Relaxed point defects in HfTaC (Pnma)

Each is one defect in a periodic cell, named by the atoms that it adds and removes. Nearby atoms may have rearranged, and its site needn't be the most stable one. Unless it was free, the lattice is the bulk crystal's, which may come from another functional.

One interstitial He atom (C24HeHf24Ta24), relaxed in r2SCAN with the lattice free:
73
Lattice="-0.0112 0 10.1782 0.0056 9.6565 -5.0891 -10.976 0 5.1011" pbc="T T T"
Ta -0.347 8.854 -3.808
C -4.155 8.855 -2.419
Ta -5.105 7.246 -1.256
Hf -2.33 5.641 -1.09
Hf -2.317 8.849 -1.103
C -9.648 8.853 -0.095
C -1.302 4.021 0.115
C -1.295 7.243 0.13
Hf -8.619 7.248 1.133
Ta -0.352 2.414 1.267
Ta -5.836 5.635 1.283
Ta -0.353 5.631 1.281
Ta -5.844 8.856 1.294
Ta -0.348 8.85 1.281
Hf -3.141 0.809 1.434
Hf -3.141 4.019 1.434
Hf -3.122 7.242 1.457
C -6.789 4.024 2.447
C -6.785 7.239 2.449
C -4.162 2.414 2.704
C -4.161 5.629 2.67
C -4.17 8.843 2.68
Hf -7.825 2.414 3.671
Hf -7.818 5.632 3.675
Hf -7.813 8.847 3.679
Ta -5.131 0.792 3.811
Ta -10.598 4.025 3.837
Ta -5.131 4.036 3.811
Ta -10.599 7.243 3.838
Ta -5.111 7.238 3.833
Hf -2.159 2.414 3.858
Hf -2.323 5.635 3.986
Hf -2.335 8.843 3.999
C -9.656 2.414 4.986
C -9.653 5.632 4.994
C -9.644 8.844 5
C -1.299 0.822 5.206
C -1.299 4.006 5.206
C -1.3 7.242 5.219
He -3.382 2.414 5.343
Hf -8.631 0.806 6.224
Hf -8.631 4.023 6.224
Hf -8.624 7.236 6.222
Ta -5.919 2.414 6.408
Ta -0.326 2.414 6.371
Ta -5.85 5.629 6.383
Ta -0.354 5.634 6.371
Ta -5.841 8.85 6.373
Hf -3.128 7.243 6.546
Hf -3.128 0.748 6.562
Hf -3.128 4.08 6.562
C -6.796 0.792 7.549
C -6.796 4.036 7.549
C -6.791 7.246 7.538
C -4.182 2.414 7.722
C -4.176 5.642 7.769
Hf -7.818 2.414 8.777
Hf -7.819 5.637 8.768
Hf -7.823 8.853 8.764
Ta -10.574 0.798 8.92
Ta -5.115 0.805 8.927
Ta -10.574 4.031 8.92
Ta -5.115 4.024 8.927
Ta -10.604 7.242 8.927
Hf -2.337 2.414 9.057
C -9.643 2.414 10.08
C -9.65 5.641 10.089
C -1.313 0.807 10.293
Hf -8.625 0.802 11.311
Hf -8.625 4.026 11.311
Ta -5.852 2.414 11.457
C -6.8 0.804 12.625
Ta -10.609 0.803 14.016
